Relaxed surfaces of Cu2CdSnTe4 (I-42m)

Miller indices refer to the conventional cell with roughly a = 6.3 Å, c = 12.5 Å. A slab's termination, or an adsorbate's site, needn't be the most stable one. Unless it was free, the lattice is the bulk crystal's, which may come from another functional.

A (102) slab (8 Cd, 16 Cu, 8 Sn and 32 Te atoms), relaxed in r2SCAN+rVV10 with the first 20 atoms held:
64
Lattice="6.2268 0 0 0 17.493 0 0 0 30.0037" pbc="T T F"
Te 1.545 6.641 11.882
Te 1.568 15.404 11.865
Te 4.659 8.516 13.749
Te 4.682 17.246 13.765
Cd 3.113 2.097 13.909
Cu 3.113 6.47 13.909
Sn 3.113 10.843 13.909
Cu 3.113 15.217 13.909
Te 4.682 4.441 14.052
Te 4.659 13.171 14.068
Te 1.545 15.046 15.936
Te 1.568 6.283 15.952
Cu 0 4.254 16.095
Cd 0 8.627 16.095
Cu 0 13 16.095
Sn 0 17.373 16.095
Te 1.568 10.971 16.238
Te 1.545 2.208 16.254
Te 4.659 4.083 18.122
Te 4.682 12.813 18.138
Te 1.869 2.434 7.071
Te 1.553 6.413 7.153
Te 1.697 11.131 7.222
Te 1.622 15.219 7.231
Sn 0.497 8.813 7.946
Cd 0.547 0.239 7.957
Cu 0.494 4.303 7.982
Cu 0.429 13.143 8.016
Cu 2.907 2.101 9.368
Te 4.664 4.054 9.417
Cu 2.966 10.859 9.442
Te 4.613 12.869 9.418
Cd 3.129 6.39 9.531
Sn 3.145 15.246 9.538
Te 4.59 0.139 9.723
Te 4.611 8.86 9.7
Te 1.55 1.996 11.567
Te 1.549 10.716 11.587
Sn 6.219 4.306 11.723
Cu 6.21 8.679 11.716
Cd 6.221 13.076 11.727
Cu 6.219 17.444 11.711
Cu 3.097 2.045 18.288
Sn 3.105 6.418 18.28
Cu 3.105 10.773 18.293
Cd 3.107 15.141 18.276
Te 4.662 0.008 18.417
Te 4.663 8.728 18.437
Te 1.498 1.864 20.304
Te 1.476 10.585 20.28
Cd 0.016 4.334 20.473
Sn 0.032 12.971 20.466
Te 1.551 6.67 20.586
Cu 6.02 8.623 20.636
Te 1.5 15.348 20.585
Cu 6.079 17.358 20.562
Cu 3.608 6.421 22.021
Cd 3.661 10.485 22.047
Cu 3.542 15.074 21.987
Sn 3.61 1.911 22.058
Te 4.735 12.998 22.773
Te 4.811 17.086 22.782
Te 4.666 4.311 22.851
Te 4.982 8.29 22.933
